Relaxed surfaces of KMo2Ta2N16Si8 (Amm2)

Miller indices refer to the conventional cell with roughly a = 12.1 Å, b = 5.8 Å, c = 10.1 Å. A slab's termination, or an adsorbate's site, needn't be the most stable one. Unless it was free, the lattice is the bulk crystal's, which may come from another functional.

A (100) slab with O added as an adsorbate (2 K, 4 Mo, 32 N, 1 O, 16 Si and 4 Ta atoms), relaxed in r2SCAN with the first 41 atoms held:
59
Lattice="5.8406 0 0 -0.0021 10.1175 0 0 0 27.6523" pbc="T T F"
K 0.001 10.111 6.819
N 1.448 0.833 9.064
N 4.39 0.834 9.052
N 2.919 3.366 9.051
N 5.838 3.362 9.069
N 1.458 5.906 9.06
N 4.378 5.905 9.073
N 2.916 8.44 9.085
N 5.838 8.448 9.061
Si 2.92 1.695 9.607
Si 5.837 1.701 9.643
Si 1.461 4.217 9.592
Si 4.375 4.215 9.591
Si -0.001 6.737 9.605
Si 2.916 6.737 9.606
Si 1.464 9.268 9.657
Si 4.37 9.27 9.656
N 2.924 1.676 11.309
N 5.837 1.674 11.335
N 1.462 4.214 11.299
N 4.378 4.211 11.304
N 0.003 6.76 11.311
N 2.917 6.754 11.317
N 1.453 9.277 11.348
N 4.385 9.281 11.342
Mo 0.002 0.001 12.6
Ta 2.924 0.004 12.598
Ta 1.465 2.531 12.57
Mo 4.381 2.53 12.57
Ta 0.002 5.063 12.554
Mo 2.921 5.06 12.553
Mo 1.459 7.589 12.582
Ta 4.384 7.589 12.582
N 2.924 1.701 13.841
N 5.838 1.695 13.835
N 1.466 4.223 13.81
N 4.375 4.218 13.804
N 0.002 6.734 13.844
N 2.916 6.732 13.817
N 1.457 9.27 13.848
N 4.382 9.273 13.853
Si 1.461 4.209 15.525
Si 4.373 4.207 15.525
Si 0.001 6.684 15.531
Si 2.908 6.733 15.504
Si 1.496 9.315 15.543
Si 4.34 9.32 15.535
Si 2.92 1.707 15.551
Si 5.837 1.695 15.551
N 1.462 0.855 16.076
N 4.375 0.855 16.088
N 2.919 3.384 16.069
N 5.837 3.383 16.052
N 1.468 5.897 16.08
N 4.363 5.903 16.078
N 2.92 8.424 16.085
N 5.835 8.423 16.121
O 5.8 8.342 17.573
K 3.614 7.533 18.585

A (100) slab with O added as an adsorbate (2 K, 4 Mo, 32 N, 1 O, 16 Si and 4 Ta atoms), relaxed in r2SCAN with the first 41 atoms held:
59
Lattice="5.8406 0 0 -0.0021 10.1175 0 0 0 27.6523" pbc="T T F"
K 0.001 10.111 6.819
N 1.448 0.833 9.064
N 4.39 0.834 9.052
N 2.919 3.366 9.051
N 5.838 3.362 9.069
N 1.458 5.906 9.06
N 4.378 5.905 9.073
N 2.916 8.44 9.085
N 5.838 8.448 9.061
Si 2.92 1.695 9.607
Si 5.837 1.701 9.643
Si 1.461 4.217 9.592
Si 4.375 4.215 9.591
Si -0.001 6.737 9.605
Si 2.916 6.737 9.606
Si 1.464 9.268 9.657
Si 4.37 9.27 9.656
N 2.924 1.676 11.309
N 5.837 1.674 11.335
N 1.462 4.214 11.299
N 4.378 4.211 11.304
N 0.003 6.76 11.311
N 2.917 6.754 11.317
N 1.453 9.277 11.348
N 4.385 9.281 11.342
Mo 0.002 0.001 12.6
Ta 2.924 0.004 12.598
Ta 1.465 2.531 12.57
Mo 4.381 2.53 12.57
Ta 0.002 5.063 12.554
Mo 2.921 5.06 12.553
Mo 1.459 7.589 12.582
Ta 4.384 7.589 12.582
N 2.924 1.701 13.841
N 5.838 1.695 13.835
N 1.466 4.223 13.81
N 4.375 4.218 13.804
N 0.002 6.734 13.844
N 2.916 6.732 13.817
N 1.457 9.27 13.848
N 4.382 9.273 13.853
Si 5.838 1.617 15.536
Si 2.922 1.674 15.542
Si 4.344 4.247 15.48
Si 1.501 4.253 15.498
Si 2.915 6.759 15.529
Si 0.002 6.748 15.551
Si 1.457 9.261 15.564
Si 4.379 9.263 15.563
N 1.464 0.836 16.076
N 4.376 0.837 16.088
N 2.925 3.384 16.074
N 5.835 3.383 16.084
N 1.471 5.902 16.084
N 4.367 5.895 16.077
N -0.002 8.422 16.093
N 2.918 8.422 16.077
O 5.764 3.489 17.532
K 3.527 4.303 18.568

A (100) slab with O added as an adsorbate (2 K, 4 Mo, 32 N, 1 O, 16 Si and 4 Ta atoms), relaxed in r2SCAN with the first 41 atoms held:
59
Lattice="5.8406 0 0 -0.0021 10.1175 0 0 0 27.6523" pbc="T T F"
K 0.001 10.111 6.819
N 1.448 0.833 9.064
N 4.39 0.834 9.052
N 2.919 3.366 9.051
N 5.838 3.362 9.069
N 1.458 5.906 9.06
N 4.378 5.905 9.073
N 2.916 8.44 9.085
N 5.838 8.448 9.061
Si 2.92 1.695 9.607
Si 5.837 1.701 9.643
Si 1.461 4.217 9.592
Si 4.375 4.215 9.591
Si -0.001 6.737 9.605
Si 2.916 6.737 9.606
Si 1.464 9.268 9.657
Si 4.37 9.27 9.656
N 2.924 1.676 11.309
N 5.837 1.674 11.335
N 1.462 4.214 11.299
N 4.378 4.211 11.304
N 0.003 6.76 11.311
N 2.917 6.754 11.317
N 1.453 9.277 11.348
N 4.385 9.281 11.342
Mo 0.002 0.001 12.6
Ta 2.924 0.004 12.598
Ta 1.465 2.531 12.57
Mo 4.381 2.53 12.57
Ta 0.002 5.063 12.554
Mo 2.921 5.06 12.553
Mo 1.459 7.589 12.582
Ta 4.384 7.589 12.582
N 2.924 1.701 13.841
N 5.838 1.695 13.835
N 1.466 4.223 13.81
N 4.375 4.218 13.804
N 0.002 6.734 13.844
N 2.916 6.732 13.817
N 1.457 9.27 13.848
N 4.382 9.273 13.853
Si 5.834 1.676 15.55
Si 1.456 4.158 15.504
Si 4.381 4.206 15.492
Si 2.951 6.785 15.509
Si 5.795 6.786 15.532
Si 2.922 1.678 15.55
Si 1.453 9.277 15.564
Si 4.378 9.289 15.563
N 1.458 0.847 16.073
N 4.378 0.85 16.089
N 2.929 3.382 16.083
N 5.829 3.374 16.059
N 1.457 5.893 16.101
N 4.368 5.896 16.069
N 2.919 8.432 16.076
N 5.832 8.436 16.094
O 1.494 5.815 17.551
K 3.685 5.039 18.577

A (100) slab (2 K, 4 Mo, 32 N, 16 Si and 4 Ta atoms), relaxed in r2SCAN with the first 41 atoms held:
58
Lattice="5.8406 0 0 -0.0021 10.1175 0 0 0 27.6523" pbc="T T F"
K 0.001 10.111 6.819
N 1.448 0.833 9.064
N 4.39 0.834 9.052
N 2.919 3.366 9.051
N 5.838 3.362 9.069
N 1.458 5.906 9.06
N 4.378 5.905 9.073
N 2.916 8.44 9.085
N 5.838 8.448 9.061
Si 2.92 1.695 9.607
Si 5.837 1.701 9.643
Si 1.461 4.217 9.592
Si 4.375 4.215 9.591
Si -0.001 6.737 9.605
Si 2.916 6.737 9.606
Si 1.464 9.268 9.657
Si 4.37 9.27 9.656
N 2.924 1.676 11.309
N 5.837 1.674 11.335
N 1.462 4.214 11.299
N 4.378 4.211 11.304
N 0.003 6.76 11.311
N 2.917 6.754 11.317
N 1.453 9.277 11.348
N 4.385 9.281 11.342
Mo 0.002 0.001 12.6
Ta 2.924 0.004 12.598
Ta 1.465 2.531 12.57
Mo 4.381 2.53 12.57
Ta 0.002 5.063 12.554
Mo 2.921 5.06 12.553
Mo 1.459 7.589 12.582
Ta 4.384 7.589 12.582
N 2.924 1.701 13.841
N 5.838 1.695 13.835
N 1.466 4.223 13.81
N 4.375 4.218 13.804
N 0.002 6.734 13.844
N 2.916 6.732 13.817
N 1.457 9.27 13.848
N 4.382 9.273 13.853
Si 2.92 1.679 15.547
Si 5.837 1.678 15.547
Si 1.451 4.211 15.496
Si 4.385 4.209 15.495
Si -0.001 6.754 15.545
Si 2.916 6.76 15.509
Si 1.453 9.274 15.561
Si 4.38 9.276 15.561
N 1.458 0.846 16.08
N 4.379 0.847 16.092
N 2.919 3.39 16.092
N 5.838 3.381 16.067
N 1.468 5.893 16.1
N 4.367 5.892 16.088
N 2.916 8.421 16.083
N 5.838 8.425 16.101
K 2.924 5.052 18.334

A (100) slab (2 K, 4 Mo, 32 N, 16 Si and 4 Ta atoms), relaxed in HSE06+D4 with the first 41 atoms held:
58
Lattice="5.8406 0 0 -0.0021 10.1175 0 0 0 27.6523" pbc="T T F"
K 0.001 10.111 6.819
N 1.448 0.833 9.064
N 4.39 0.834 9.052
N 2.919 3.366 9.051
N 5.838 3.362 9.069
N 1.458 5.906 9.06
N 4.378 5.905 9.073
N 2.916 8.44 9.085
N 5.838 8.448 9.061
Si 2.92 1.695 9.607
Si 5.837 1.701 9.643
Si 1.461 4.217 9.592
Si 4.375 4.215 9.591
Si -0.001 6.737 9.605
Si 2.916 6.737 9.606
Si 1.464 9.268 9.657
Si 4.37 9.27 9.656
N 2.924 1.676 11.309
N 5.837 1.674 11.335
N 1.462 4.214 11.299
N 4.378 4.211 11.304
N 0.003 6.76 11.311
N 2.917 6.754 11.317
N 1.453 9.277 11.348
N 4.385 9.281 11.342
Mo 0.002 0.001 12.6
Ta 2.924 0.004 12.598
Ta 1.465 2.531 12.57
Mo 4.381 2.53 12.57
Ta 0.002 5.063 12.554
Mo 2.921 5.06 12.553
Mo 1.459 7.589 12.582
Ta 4.384 7.589 12.582
N 2.924 1.701 13.841
N 5.838 1.695 13.835
N 1.466 4.223 13.81
N 4.375 4.218 13.804
N 0.002 6.734 13.844
N 2.916 6.732 13.817
N 1.457 9.27 13.848
N 4.382 9.273 13.853
Si 2.92 1.677 15.541
Si 5.837 1.678 15.541
Si 1.449 4.21 15.489
Si 4.386 4.208 15.489
Si -0.002 6.753 15.539
Si 2.916 6.76 15.502
Si 1.454 9.273 15.555
Si 4.38 9.275 15.554
N 1.458 0.846 16.07
N 4.379 0.846 16.082
N 2.919 3.389 16.08
N 5.837 3.38 16.058
N 1.468 5.892 16.089
N 4.367 5.891 16.078
N 2.916 8.42 16.074
N 5.838 8.424 16.091
K 2.92 5.05 18.299

A (100) slab with O added as an adsorbate (2 K, 4 Mo, 32 N, 1 O, 16 Si and 4 Ta atoms), relaxed in HSE06+D4 with the first 41 atoms held:
59
Lattice="5.8406 0 0 -0.0021 10.1175 0 0 0 27.6523" pbc="T T F"
K 0.001 10.111 6.819
N 1.448 0.833 9.064
N 4.39 0.834 9.052
N 2.919 3.366 9.051
N 5.838 3.362 9.069
N 1.458 5.906 9.06
N 4.378 5.905 9.073
N 2.916 8.44 9.085
N 5.838 8.448 9.061
Si 2.92 1.695 9.607
Si 5.837 1.701 9.643
Si 1.461 4.217 9.592
Si 4.375 4.215 9.591
Si -0.001 6.737 9.605
Si 2.916 6.737 9.606
Si 1.464 9.268 9.657
Si 4.37 9.27 9.656
N 2.924 1.676 11.309
N 5.837 1.674 11.335
N 1.462 4.214 11.299
N 4.378 4.211 11.304
N 0.003 6.76 11.311
N 2.917 6.754 11.317
N 1.453 9.277 11.348
N 4.385 9.281 11.342
Mo 0.002 0.001 12.6
Ta 2.924 0.004 12.598
Ta 1.465 2.531 12.57
Mo 4.381 2.53 12.57
Ta 0.002 5.063 12.554
Mo 2.921 5.06 12.553
Mo 1.459 7.589 12.582
Ta 4.384 7.589 12.582
N 2.924 1.701 13.841
N 5.838 1.695 13.835
N 1.466 4.223 13.81
N 4.375 4.218 13.804
N 0.002 6.734 13.844
N 2.916 6.732 13.817
N 1.457 9.27 13.848
N 4.382 9.273 13.853
Si 2.923 1.678 15.543
Si 5.835 1.675 15.542
Si 1.456 4.157 15.496
Si 4.383 4.205 15.484
Si 2.953 6.785 15.5
Si 5.797 6.785 15.525
Si 1.453 9.276 15.557
Si 4.379 9.288 15.555
N 5.829 3.374 16.047
N 1.458 0.847 16.062
N 4.379 0.849 16.078
N 2.93 3.382 16.071
N 1.457 5.891 16.094
N 4.369 5.895 16.059
N 2.92 8.43 16.065
N 5.833 8.435 16.082
O 1.493 5.812 17.524
K 3.667 5.024 18.547
